Relaxed point defects in Ba11Te3Se6F4 (R-3m)

Each is one defect in a periodic cell, named by the atoms that it adds and removes. Nearby atoms may have rearranged, and its site needn't be the most stable one. Unless it was free, the lattice is the bulk crystal's, which may come from another functional.

One F vacancy (Ba44F15Se24Te12, charge +1), loosely relaxed in r2SCAN+rVV10:
95
Lattice="-9.3481 0 0 -4.6741 -8.0957 0 -4.6741 -2.6986 42.4596" pbc="T T T"
Te -9.348 -8.095 0.01
Te -11.685 -4.048 0.009
Te -7.013 -4.048 0.009
Te 0 0 0.007
Ba -9.342 -5.393 2.126
Ba -4.668 -5.396 2.124
Ba -7.007 -1.341 2.123
Ba -2.329 -1.341 2.123
Te -11.683 -6.743 4.29
Te -7.004 -6.743 4.289
Te -9.343 -2.693 4.29
Te -4.667 -2.693 4.288
Ba -14.009 -8.083 6.384
Ba -9.334 -8.082 6.381
Ba -11.671 -4.039 6.383
Ba -6.996 -4.037 6.383
Se -9.343 -5.393 8.333
Se -4.671 -5.395 8.35
Se -7.007 -1.345 8.348
Se -2.337 -1.348 8.346
Ba -11.665 -6.731 10.177
Ba -7.012 -6.732 10.175
Ba -9.34 -2.702 10.176
Ba -4.667 -2.692 10.191
Se -14.023 -8.094 12.148
Se -9.346 -8.092 12.171
Se -11.681 -4.045 12.171
Se -7.013 -4.047 12.167
Ba -9.34 -5.389 14.016
Ba -4.667 -5.415 13.977
Ba -7.028 -1.329 13.977
Ba -2.307 -1.328 13.979
Se -4.673 -2.697 15.845
Se -11.649 -6.724 16.039
Se -7.051 -6.722 16.048
Se -9.349 -2.744 16.05
Ba -9.341 -8.265 17.767
Ba -14.008 -8.083 17.83
Ba -11.832 -3.95 17.768
Ba -6.843 -3.947 17.766
F -4.668 -5.331 18.619
F -6.949 -1.377 18.617
F -2.419 -1.395 18.622
F -14.022 -8.095 20.439
F -9.344 -7.94 20.356
F -11.549 -4.117 20.358
F -7.139 -4.116 20.354
Ba -16.337 -9.434 21.241
Ba -11.712 -9.433 21.24
Ba -14.024 -5.426 21.242
Ba -9.348 -5.396 21.316
F -4.68 -2.704 21.873
F -11.699 -6.754 21.991
F -7.008 -6.753 21.993
F -9.353 -2.693 21.995
F -16.368 -9.45 23.791
F -11.672 -9.448 23.789
F -14.02 -5.385 23.79
F -9.345 -5.396 23.801
Ba -4.686 -2.708 24.629
Ba -11.708 -6.764 24.676
Ba -7.012 -6.765 24.677
Ba -9.36 -2.696 24.678
Se -14.024 -8.098 26.517
Se -9.351 -8.106 26.499
Se -11.694 -4.047 26.498
Se -7.009 -4.049 26.5
Ba -16.371 -9.455 28.464
Ba -11.684 -9.455 28.463
Ba -14.028 -5.395 28.464
Ba -9.353 -5.403 28.45
Se -11.684 -6.747 30.318
Se -7.014 -6.747 30.317
Se -9.349 -2.703 30.317
Se -4.675 -2.7 30.329
Ba -14.029 -8.102 32.256
Ba -9.353 -8.1 32.261
Ba -11.69 -4.055 32.262
Ba -7.019 -4.055 32.261
Se -16.364 -9.45 34.141
Se -11.691 -9.45 34.14
Se -14.028 -5.404 34.139
Se -9.352 -5.403 34.142
Ba -11.694 -6.753 36.057
Ba -7.021 -6.754 36.057
Ba -9.357 -2.708 36.058
Ba -4.683 -2.708 36.057
Te -14.026 -8.1 38.19
Te -9.352 -8.1 38.19
Te -11.689 -4.052 38.191
Te -7.014 -4.052 38.19
Ba -16.362 -9.449 40.318
Ba -11.685 -9.449 40.318
Ba -14.023 -5.395 40.317
Ba -9.35 -5.397 40.317

One Se vacancy (Ba44F16Se23Te12, charge +2), relaxed in r2SCAN+rVV10:
95
Lattice="-9.3481 0 0 -4.6741 -8.0957 0 -4.6741 -2.6986 42.4596" pbc="T T T"
Te -7.023 -4.051 0.03
Te -11.681 -4.043 0.043
Te -4.67 -0.005 0.046
Ba -4.664 -5.414 2.023
Ba -7.032 -1.319 2.024
Ba -2.272 -1.307 2.029
Ba -9.336 -5.389 2.084
Te -4.652 -2.675 4.192
Te -11.679 -6.737 4.344
Te -7.028 -6.723 4.369
Te -9.339 -2.73 4.377
Ba -9.34 -8.211 6.277
Ba -11.802 -3.967 6.274
Ba -6.837 -3.944 6.26
Ba -14.015 -8.087 6.408
Se -4.671 -5.393 8.335
Se -7.007 -1.342 8.333
Se -2.342 -1.348 8.33
Ba -4.678 -2.698 10.26
Ba -11.836 -6.831 10.389
Ba -6.895 -6.816 10.371
Ba -9.353 -2.568 10.365
Se -9.352 -8.047 12.042
Se -11.653 -4.069 12.046
Se -7.039 -4.06 12.058
Se -14.038 -8.107 12.193
Ba -9.357 -5.401 14.106
Ba -4.687 -5.379 14.154
Ba -7 -1.37 14.154
Ba -2.377 -1.372 14.153
Se -11.687 -6.745 15.897
Se -7.015 -6.75 15.894
Se -9.355 -2.696 15.892
Se -4.68 -2.701 15.923
Ba -14.02 -8.091 17.889
Ba -9.347 -8.083 17.901
Ba -11.676 -4.048 17.902
Ba -7.019 -4.049 17.903
F -9.348 -5.393 18.583
F -4.677 -5.392 18.577
F -7.012 -1.351 18.577
F -2.341 -1.349 18.577
F -14.019 -8.092 20.444
F -9.345 -8.089 20.451
F -11.679 -4.046 20.452
F -7.01 -4.046 20.452
Ba -16.359 -9.444 21.278
Ba -11.686 -9.444 21.278
Ba -14.023 -5.397 21.278
Ba -9.349 -5.397 21.285
F -11.689 -6.749 21.985
F -7.014 -6.749 21.986
F -9.352 -2.7 21.986
F -4.677 -2.701 21.984
F -16.358 -9.445 23.835
F -11.684 -9.445 23.834
F -14.021 -5.397 23.834
F -9.347 -5.398 23.84
Ba -11.696 -6.756 24.664
Ba -7.021 -6.756 24.664
Ba -9.359 -2.708 24.664
Ba -4.684 -2.708 24.662
Se -14.025 -8.099 26.534
Se -9.351 -8.099 26.53
Se -11.688 -4.051 26.531
Se -7.013 -4.051 26.53
Ba -16.366 -9.451 28.428
Ba -11.687 -9.451 28.428
Ba -14.027 -5.398 28.427
Ba -9.353 -5.401 28.425
Se -11.69 -6.75 30.339
Se -7.016 -6.75 30.339
Se -9.353 -2.703 30.34
Se -4.679 -2.703 30.337
Ba -14.024 -8.097 32.21
Ba -9.35 -8.102 32.207
Ba -11.691 -4.047 32.207
Ba -7.008 -4.047 32.207
Se -16.368 -9.452 34.162
Se -11.69 -9.452 34.163
Se -14.028 -5.404 34.163
Se -9.354 -5.402 34.157
Ba -11.683 -6.746 35.989
Ba -7.014 -6.747 35.987
Ba -9.351 -2.699 35.987
Ba -4.676 -2.701 35.995
Te -14.027 -8.097 38.182
Te -9.35 -8.1 38.204
Te -11.686 -4.052 38.203
Te -7.024 -4.055 38.198
Ba -16.332 -9.429 40.24
Ba -11.69 -9.432 40.237
Ba -14.015 -5.398 40.236
Ba -9.342 -5.391 40.261
Te -9.343 -10.786 42.436

One Te vacancy (Ba44F16Se24Te11, charge +2), relaxed in r2SCAN+rVV10:
95
Lattice="-9.3481 0 0 -4.6741 -8.0957 0 -4.6741 -2.6986 42.4596" pbc="T T T"
Te -9.351 -8.093 -0.002
Te -7.011 -4.048 -0.002
Te -2.339 -4.045 -0.002
Ba -9.354 -5.396 2.17
Ba -4.679 -5.308 2.282
Ba -6.927 -1.404 2.287
Ba -2.47 -1.423 2.31
Te -6.993 -6.752 4.22
Te -11.687 -6.745 4.237
Te -9.348 -2.666 4.214
Te -4.689 -2.71 4.34
Ba -14.025 -8.093 6.497
Ba -9.352 -8.076 6.537
Ba -11.668 -4.061 6.536
Ba -7.051 -4.067 6.537
Se -9.349 -5.395 8.313
Se -4.673 -5.385 8.275
Se -7.009 -1.344 8.276
Se -2.327 -1.34 8.283
Ba -11.701 -6.754 10.316
Ba -7.012 -6.752 10.317
Ba -9.354 -2.695 10.318
Ba -4.68 -2.7 10.303
Se -14.021 -8.091 12.118
Se -9.346 -8.091 12.106
Se -11.684 -4.043 12.107
Se -7.005 -4.042 12.108
Ba -9.351 -5.397 14.09
Ba -4.678 -5.394 14.095
Ba -7.012 -1.351 14.095
Ba -2.344 -1.352 14.094
Se -11.683 -6.742 15.917
Se -7.011 -6.743 15.917
Se -9.347 -2.695 15.916
Se -4.673 -2.695 15.919
Ba -14.015 -8.087 17.85
Ba -9.341 -8.087 17.851
Ba -11.677 -4.04 17.851
Ba -7.004 -4.04 17.851
F -9.347 -5.394 18.607
F -4.674 -5.395 18.606
F -7.011 -1.347 18.607
F -2.336 -1.347 18.605
F -14.019 -8.092 20.459
F -9.344 -8.092 20.46
F -11.681 -4.044 20.46
F -7.008 -4.044 20.46
Ba -9.349 -5.397 21.229
Ba -4.674 -5.397 21.229
Ba -7.011 -1.349 21.229
Ba -2.337 -1.349 21.229
F -11.689 -6.75 21.999
F -7.016 -6.75 21.999
F -9.353 -2.702 21.999
F -4.678 -2.702 22
F -16.361 -9.447 23.854
F -11.687 -9.447 23.852
F -14.024 -5.399 23.852
F -9.35 -5.399 23.852
Ba -11.693 -6.754 24.608
Ba -7.02 -6.753 24.608
Ba -9.357 -2.706 24.608
Ba -4.683 -2.706 24.609
Se -14.025 -8.098 26.539
Se -9.351 -8.098 26.541
Se -11.687 -4.051 26.54
Se -7.015 -4.05 26.541
Ba -16.355 -9.443 28.364
Ba -11.685 -9.442 28.364
Ba -14.021 -5.397 28.364
Ba -9.347 -5.396 28.368
Se -11.693 -6.751 30.35
Se -4.678 -2.701 30.338
Se -7.015 -6.75 30.35
Se -9.353 -2.703 30.351
Ba -9.345 -8.1 32.137
Ba -11.69 -4.039 32.137
Ba -6.996 -4.037 32.137
Ba -14.02 -8.093 32.153
Se -9.35 -5.397 34.143
Se -16.373 -9.452 34.173
Se -11.692 -9.447 34.176
Se -14.027 -5.406 34.18
Ba -11.652 -6.726 35.919
Ba -7.029 -6.734 35.921
Ba -9.346 -2.712 35.92
Ba -4.676 -2.698 35.957
Te -14.01 -8.082 38.118
Te -9.353 -8.125 38.24
Te -11.706 -4.038 38.234
Te -7.012 -4.048 38.219
Ba -16.228 -9.364 40.143
Ba -11.776 -9.387 40.167
Ba -14.019 -5.487 40.171
Ba -9.347 -5.394 40.285

One Ba vacancy (Ba43F16Se24Te12, charge -2), relaxed in r2SCAN+rVV10:
95
Lattice="-9.3481 0 0 -4.6741 -8.0957 0 -4.6741 -2.6986 42.4596" pbc="T T T"
Te -7.011 -4.048 -0.003
Te -2.336 -4.048 -0.003
Te -4.674 -0.001 -0.003
Te 0.001 0 -0.003
Ba -9.347 -5.4 2.141
Ba -4.674 -5.401 2.141
Ba -7.012 -1.346 2.14
Ba -2.335 -1.346 2.141
Te -11.679 -6.742 4.247
Te -7.006 -6.742 4.246
Te -9.342 -2.693 4.246
Te -4.668 -2.694 4.249
Ba -14.02 -8.093 6.431
Ba -9.344 -8.093 6.431
Ba -11.682 -4.045 6.431
Ba -7.008 -4.047 6.431
Se -9.34 -5.391 8.256
Se -4.666 -5.39 8.254
Se -7.004 -1.343 8.253
Se -2.329 -1.342 8.253
Ba -4.677 -2.702 10.245
Ba -11.693 -6.751 10.253
Ba -7.012 -6.752 10.252
Ba -9.354 -2.698 10.253
Se -14.021 -8.093 12.037
Se -9.347 -8.093 12.033
Se -11.685 -4.045 12.033
Se -7.008 -4.043 12.034
Ba -9.355 -5.402 14.081
Ba -4.68 -5.39 14.073
Ba -7.007 -1.359 14.073
Ba -2.356 -1.361 14.074
Se -11.692 -6.749 15.81
Se -7.002 -6.75 15.806
Se -9.347 -2.687 15.806
Se -4.673 -2.696 15.868
Ba -14.019 -8.092 17.798
Ba -9.344 -8.042 17.909
Ba -11.639 -4.067 17.909
Ba -7.045 -4.067 17.912
F -9.342 -5.391 18.25
F -4.678 -5.451 18.502
F -7.061 -1.324 18.502
F -2.283 -1.319 18.503
F -14.014 -8.087 20.28
F -9.346 -8.494 20.359
F -12.032 -3.848 20.361
F -6.658 -3.845 20.368
Ba -14.021 -5.4 21.225
Ba -2.338 -1.351 21.226
Ba -7.009 -1.348 21.225
F -6.663 -6.95 22.092
F -12.034 -6.95 22.087
F -9.348 -2.296 22.092
F -4.671 -2.695 22.17
F -11.631 -9.47 23.95
F -14.016 -5.342 23.949
F -16.408 -9.477 23.952
F -9.351 -5.403 24.199
Ba -11.646 -6.728 24.542
Ba -7.053 -6.727 24.543
Ba -9.349 -2.752 24.542
Ba -4.674 -2.703 24.653
Se -14.02 -8.098 26.583
Se -9.346 -8.107 26.647
Se -11.691 -4.044 26.647
Se -7.001 -4.044 26.641
Ba -16.338 -9.433 28.378
Ba -11.687 -9.435 28.379
Ba -14.014 -5.404 28.38
Ba -9.339 -5.394 28.372
Se -11.687 -6.753 30.419
Se -7.01 -6.752 30.421
Se -9.348 -2.704 30.421
Se -4.674 -2.703 30.416
Ba -14.017 -8.094 32.208
Ba -9.342 -8.097 32.201
Ba -11.683 -4.044 32.201
Ba -7.001 -4.044 32.201
Se -16.365 -9.451 34.201
Se -11.692 -9.451 34.2
Se -14.028 -5.405 34.201
Se -9.354 -5.404 34.198
Ba -11.687 -6.748 36.021
Ba -7.013 -6.747 36.022
Ba -9.349 -2.702 36.022
Ba -4.676 -2.702 36.021
Te -14.026 -8.101 38.205
Te -9.352 -8.1 38.207
Te -11.689 -4.053 38.207
Te -7.016 -4.053 38.207
Ba -16.36 -9.448 40.314
Ba -11.683 -9.449 40.314
Ba -14.022 -5.393 40.314
Ba -9.347 -5.395 40.314

One interstitial F atom (Ba44F17Se24Te12, charge -1), relaxed in r2SCAN+rVV10:
97
Lattice="-9.3481 0 0 -4.6741 -8.0957 0 -4.6741 -2.6986 42.4596" pbc="T T T"
Ba -4.721 -5.386 2.145
Ba -7.022 -1.389 2.143
Ba -9.305 -5.377 2.151
Ba -2.35 -1.359 2.208
Te -11.677 -6.735 4.012
Te -7.004 -6.762 4.305
Te -9.357 -2.683 4.302
Te -4.667 -2.689 4.284
Ba -7.003 -4.041 6.43
Ba -13.865 -8.003 6.487
Ba -9.494 -8.009 6.486
Ba -11.686 -4.21 6.486
F -11.68 -6.739 7.257
Se -2.332 -1.34 8.302
Se -9.178 -5.296 8.421
Se -4.838 -5.296 8.432
Se -7.007 -1.539 8.433
Ba -11.678 -6.736 9.992
Ba -7.004 -6.754 10.25
Ba -9.355 -2.681 10.247
Ba -4.655 -2.684 10.241
Se -13.996 -8.078 12.158
Se -9.376 -8.074 12.155
Se -11.682 -4.078 12.155
Se -7.012 -4.045 12.221
Ba -9.354 -5.396 14.008
Ba -4.659 -5.394 14.008
Ba -7.005 -1.332 14.009
Ba -2.331 -1.34 13.994
Se -7.01 -6.753 15.962
Se -11.685 -6.745 15.983
Se -9.356 -2.691 15.961
Se -4.666 -2.692 15.963
Ba -14.016 -8.088 17.813
Ba -9.336 -8.087 17.813
Ba -11.675 -4.035 17.813
Ba -7.002 -4.037 17.802
F -9.347 -5.396 18.651
F -4.681 -5.395 18.651
F -7.014 -1.354 18.651
F -2.34 -1.35 18.657
F -14.02 -8.093 20.482
F -9.346 -8.093 20.482
F -11.683 -4.045 20.482
F -7.009 -4.045 20.475
Ba -9.349 -5.397 21.219
Ba -4.676 -5.397 21.219
Ba -7.012 -1.35 21.219
Ba -2.338 -1.35 21.223
F -11.691 -6.75 22.014
F -7.017 -6.75 22.015
F -9.353 -2.703 22.014
F -4.68 -2.703 22.014
F -16.361 -9.446 23.854
F -11.686 -9.446 23.851
F -14.024 -5.398 23.85
F -9.349 -5.398 23.851
Ba -11.696 -6.755 24.622
Ba -7.022 -6.755 24.623
Ba -9.358 -2.708 24.623
Ba -4.685 -2.708 24.623
Se -14.024 -8.097 26.522
Se -9.35 -8.097 26.522
Se -11.687 -4.049 26.523
Se -7.013 -4.049 26.523
Ba -16.363 -9.448 28.414
Ba -11.688 -9.447 28.414
Ba -14.025 -5.4 28.414
Ba -9.351 -5.4 28.414
Se -11.686 -6.747 30.305
Se -7.012 -6.747 30.308
Se -9.349 -2.699 30.308
Se -4.676 -2.699 30.306
Ba -14.023 -8.097 32.228
Ba -9.354 -8.099 32.226
Ba -11.69 -4.053 32.226
Ba -7.014 -4.051 32.231
Se -16.36 -9.446 34.1
Se -11.687 -9.446 34.109
Se -14.022 -5.399 34.109
Se -9.352 -5.4 34.108
Ba -7.021 -6.758 36.042
Ba -9.362 -2.706 36.043
Ba -4.679 -2.706 36.043
Ba -11.698 -6.757 36.054
Te -7.013 -4.047 38.135
Te -14.035 -8.102 38.152
Te -9.347 -8.1 38.154
Te -11.687 -4.047 38.156
Ba -11.7 -9.461 40.326
Ba -14.046 -5.403 40.327
Ba -9.337 -5.394 40.331
Ba -16.368 -9.454 40.362
Te -11.684 -6.74 42.369
Te -7.01 -6.739 42.437
Te -9.336 -2.702 42.435
Te -4.695 -2.709 42.427

One interstitial Se atom (Ba44F16Se25Te12, charge -2), relaxed in r2SCAN+rVV10:
97
Lattice="-9.3481 0 0 -4.6741 -8.0957 0 -4.6741 -2.6986 42.4596" pbc="T T T"
Ba -9.282 -5.37 2.047
Ba -4.727 -5.404 2.033
Ba -7.04 -1.36 2.028
Ba -2.357 -1.372 2.13
Te -11.662 -6.704 3.763
Te -6.993 -6.727 4.185
Te -9.304 -2.699 4.177
Te -4.738 -2.72 4.157
Ba -14.11 -8.154 6.435
Ba -9.228 -8.175 6.395
Ba -11.697 -3.886 6.37
Ba -7.02 -4.058 6.527
Se -11.651 -6.708 6.997
Se -4.893 -5.275 8.535
Se -7.014 -1.595 8.525
Se -2.337 -1.35 8.47
Se -9.119 -5.269 8.558
Ba -11.671 -6.732 10.106
Ba -6.998 -6.725 10.336
Ba -9.323 -2.695 10.328
Ba -4.678 -2.696 10.305
Se -14.005 -8.087 12.284
Se -9.37 -8.086 12.281
Se -11.686 -4.07 12.28
Se -7.004 -4.042 12.363
Ba -9.353 -5.396 14.068
Ba -4.653 -5.395 14.073
Ba -7.001 -1.329 14.075
Ba -2.33 -1.342 14.053
Se -7.015 -6.757 16.056
Se -11.687 -6.748 16.075
Se -9.36 -2.697 16.056
Se -4.667 -2.695 16.059
Ba -7.004 -4.041 17.85
Ba -14.02 -8.091 17.861
Ba -9.338 -8.09 17.863
Ba -11.678 -4.037 17.863
F -9.352 -5.399 18.703
F -4.688 -5.401 18.703
F -7.021 -1.359 18.703
F -2.346 -1.355 18.709
F -7.012 -4.048 20.543
F -14.024 -8.096 20.55
F -9.349 -8.095 20.551
F -11.686 -4.047 20.551
Ba -9.351 -5.399 21.252
Ba -4.679 -5.399 21.251
Ba -7.015 -1.353 21.251
Ba -2.341 -1.352 21.256
F -11.692 -6.751 22.036
F -7.017 -6.75 22.038
F -9.354 -2.703 22.038
F -4.681 -2.703 22.037
F -16.359 -9.444 23.884
F -11.685 -9.444 23.88
F -14.022 -5.396 23.88
F -9.347 -5.396 23.881
Ba -11.695 -6.755 24.636
Ba -7.02 -6.754 24.638
Ba -9.357 -2.707 24.638
Ba -4.684 -2.707 24.637
Se -14.022 -8.095 26.525
Se -9.35 -8.096 26.525
Se -11.686 -4.048 26.524
Se -7.011 -4.047 26.521
Ba -11.688 -9.451 28.416
Ba -16.363 -9.448 28.418
Ba -14.028 -5.399 28.416
Ba -9.348 -5.398 28.414
Se -11.686 -6.747 30.288
Se -7.012 -6.745 30.291
Se -9.347 -2.7 30.29
Se -4.677 -2.7 30.291
Ba -14.027 -8.101 32.21
Ba -9.349 -8.101 32.213
Ba -7.016 -4.051 32.214
Ba -11.688 -4.046 32.212
Se -16.355 -9.442 34.047
Se -11.686 -9.443 34.059
Se -14.02 -5.401 34.058
Se -9.354 -5.402 34.059
Ba -11.697 -6.758 36.011
Ba -7.026 -6.762 35.982
Ba -9.371 -2.706 35.984
Ba -4.667 -2.699 35.985
Te -7.008 -4.043 38.041
Te -14.048 -8.108 38.079
Te -9.338 -8.103 38.08
Te -11.688 -4.043 38.082
Ba -11.7 -9.453 40.246
Ba -16.38 -9.463 40.32
Ba -14.051 -5.402 40.251
Ba -9.326 -5.392 40.253
Te -11.671 -6.721 42.229
Te -7.005 -6.721 42.324
Te -9.314 -2.708 42.319
Te -4.728 -2.721 42.316

One interstitial Ba atom (Ba45F16Se24Te12, charge +2), relaxed in r2SCAN+rVV10:
97
Lattice="-9.3481 0 0 -4.6741 -8.0957 0 -4.6741 -2.6986 42.4596" pbc="T T T"
Te -0.246 -0.128 0
Ba -11.719 -6.774 0.895
Ba -9.099 -5.262 2.336
Ba -4.962 -5.28 2.387
Ba -7.049 -1.658 2.4
Ba -2.381 -1.387 2.372
Te -11.678 -6.735 4.188
Te -7.03 -6.762 4.456
Te -9.369 -2.712 4.456
Te -4.687 -2.707 4.458
Ba -14.019 -8.096 6.636
Ba -9.381 -8.098 6.644
Ba -11.703 -4.076 6.646
Ba -7.03 -4.062 6.7
Se -9.371 -5.408 8.406
Se -4.669 -5.41 8.405
Se -7.02 -1.338 8.404
Se -2.339 -1.347 8.357
Ba -11.7 -6.756 10.426
Ba -7.024 -6.765 10.405
Ba -9.37 -2.701 10.405
Ba -4.676 -2.701 10.404
Se -14.03 -8.099 12.186
Se -9.347 -8.098 12.185
Se -11.688 -4.044 12.184
Se -7.012 -4.047 12.164
Ba -9.352 -5.399 14.158
Ba -4.682 -5.399 14.158
Ba -7.017 -1.354 14.158
Ba -2.344 -1.353 14.164
Se -11.685 -6.744 15.955
Se -7.011 -6.743 15.96
Se -9.347 -2.698 15.962
Se -4.676 -2.698 15.961
Ba -14.017 -8.089 17.884
Ba -9.344 -8.089 17.884
Ba -11.681 -4.042 17.884
Ba -7.006 -4.042 17.886
F -9.35 -5.395 18.619
F -4.674 -5.396 18.619
F -7.012 -1.346 18.619
F -2.337 -1.347 18.617
F -14.019 -8.092 20.477
F -9.345 -8.092 20.477
F -11.682 -4.044 20.477
F -7.008 -4.044 20.479
Ba -11.686 -9.445 21.244
Ba -7.012 -9.445 21.244
Ba -9.349 -5.397 21.244
Ba -4.675 -5.397 21.244
F -11.689 -6.749 21.989
F -7.015 -6.749 21.99
F -9.352 -2.701 21.99
F -4.678 -2.701 21.99
F -16.36 -9.445 23.847
F -11.686 -9.446 23.846
F -14.023 -5.397 23.846
F -9.348 -5.397 23.846
Ba -11.692 -6.751 24.602
Ba -7.018 -6.751 24.604
Ba -9.355 -2.704 24.604
Ba -4.682 -2.704 24.604
Se -14.023 -8.095 26.504
Se -9.351 -8.095 26.505
Se -11.687 -4.049 26.505
Se -7.013 -4.048 26.508
Ba -16.356 -9.44 28.326
Ba -11.683 -9.44 28.33
Ba -14.018 -5.394 28.33
Ba -9.347 -5.394 28.331
Se -11.686 -6.746 30.293
Se -7.01 -6.746 30.28
Se -9.35 -2.695 30.28
Se -4.668 -2.694 30.275
Ba -14.023 -8.091 32.081
Ba -9.332 -8.09 32.079
Ba -11.677 -4.031 32.079
Ba -6.999 -4.035 32.063
Se -16.36 -9.444 34.098
Se -11.68 -9.445 34.059
Se -14.026 -5.387 34.059
Se -9.33 -5.384 34.052
Ba -11.662 -6.723 35.784
Ba -6.999 -6.713 35.839
Ba -9.316 -2.695 35.839
Ba -4.688 -2.7 35.846
Te -13.959 -8.055 38.044
Te -9.372 -8.069 38.055
Te -11.676 -4.069 38.054
Te -7.012 -4.046 38.132
Ba -16.308 -9.399 39.826
Ba -11.659 -9.399 40.132
Ba -13.976 -5.38 40.135
Ba -9.356 -5.389 40.152
Te -11.672 -6.728 42.428
Te -6.987 -6.522 42.411
Te -9.132 -2.788 42.424

F in place of one Se atom (Ba44F17Se23Te12, charge +1), relaxed in r2SCAN+rVV10:
96
Lattice="-9.3481 0 0 -4.6741 -8.0957 0 -4.6741 -2.6986 42.4596" pbc="T T T"
Te -13.991 -8.07 0.049
Te -9.339 -8.093 0.045
Te -7.007 -4.041 0.05
Te -2.338 -4.025 0.045
Ba -9.356 -5.385 2.121
Ba -4.659 -5.357 2.143
Ba -6.984 -1.342 2.144
Ba -2.298 -1.315 2.119
Te -11.695 -6.743 4.327
Te -7.046 -6.716 4.349
Te -9.358 -2.726 4.35
Te -4.582 -2.631 4.372
Ba -6.868 -3.945 6.279
Ba -14.045 -8.098 6.395
Ba -9.385 -7.974 6.502
Ba -11.617 -4.119 6.497
F -10.06 -5.793 8.096
Se -4.753 -5.397 8.32
Se -7.057 -1.404 8.322
Se -2.349 -1.35 8.358
Ba -11.64 -6.716 10.117
Ba -4.698 -2.705 10.24
Ba -6.938 -6.795 10.301
Ba -9.355 -2.616 10.292
Se -13.976 -8.073 12.084
Se -9.353 -8.058 12.051
Se -11.658 -4.062 12.054
Se -7.043 -4.066 12.083
Ba -9.355 -5.402 14.072
Ba -4.656 -5.394 14.065
Ba -6.995 -1.341 14.066
Ba -2.332 -1.346 14.06
Se -11.679 -6.746 15.913
Se -7 -6.749 15.893
Se -9.344 -2.689 15.893
Se -4.658 -2.696 15.898
Ba -14.011 -8.089 17.845
Ba -9.332 -8.085 17.849
Ba -7 -4.042 17.845
Ba -11.667 -4.041 17.85
F -9.338 -5.394 18.58
F -4.671 -5.391 18.58
F -7.002 -1.353 18.579
F -2.335 -1.35 18.583
F -14.016 -8.094 20.438
F -9.342 -8.091 20.44
F -11.677 -4.048 20.441
F -7.007 -4.047 20.438
Ba -14.021 -5.399 21.238
Ba -9.346 -5.398 21.242
Ba -11.683 -1.351 21.24
Ba -7.01 -1.351 21.238
F -11.689 -6.752 21.988
F -7.013 -6.752 21.983
F -9.351 -2.703 21.983
F -4.677 -2.704 21.981
F -16.355 -9.445 23.817
F -11.68 -9.445 23.816
F -14.018 -5.396 23.816
F -9.343 -5.397 23.819
Ba -11.692 -6.755 24.645
Ba -7.017 -6.755 24.643
Ba -9.354 -2.707 24.643
Ba -4.681 -2.707 24.642
Se -14.019 -8.097 26.525
Se -9.345 -8.097 26.524
Se -11.682 -4.048 26.524
Se -7.007 -4.048 26.524
Ba -16.356 -9.446 28.43
Ba -11.682 -9.446 28.43
Ba -14.019 -5.397 28.43
Ba -9.345 -5.397 28.429
Se -11.677 -6.744 30.336
Se -7.004 -6.744 30.336
Se -9.341 -2.696 30.336
Se -4.667 -2.696 30.336
Ba -14.017 -8.094 32.232
Ba -9.344 -8.094 32.232
Ba -11.68 -4.045 32.231
Ba -7.006 -4.044 32.232
Se -16.359 -9.446 34.164
Se -11.685 -9.443 34.164
Se -14.02 -5.397 34.164
Se -9.346 -5.397 34.163
Ba -11.681 -6.744 36.039
Ba -7.008 -6.745 36.039
Ba -9.344 -2.693 36.039
Ba -4.673 -2.694 36.038
Te -14.012 -8.086 38.219
Te -9.342 -8.09 38.218
Te -11.68 -4.04 38.217
Te -7.006 -4.042 38.219
Ba -16.339 -9.423 40.306
Ba -11.672 -9.433 40.311
Ba -14.011 -5.383 40.313
Ba -9.34 -5.387 40.309
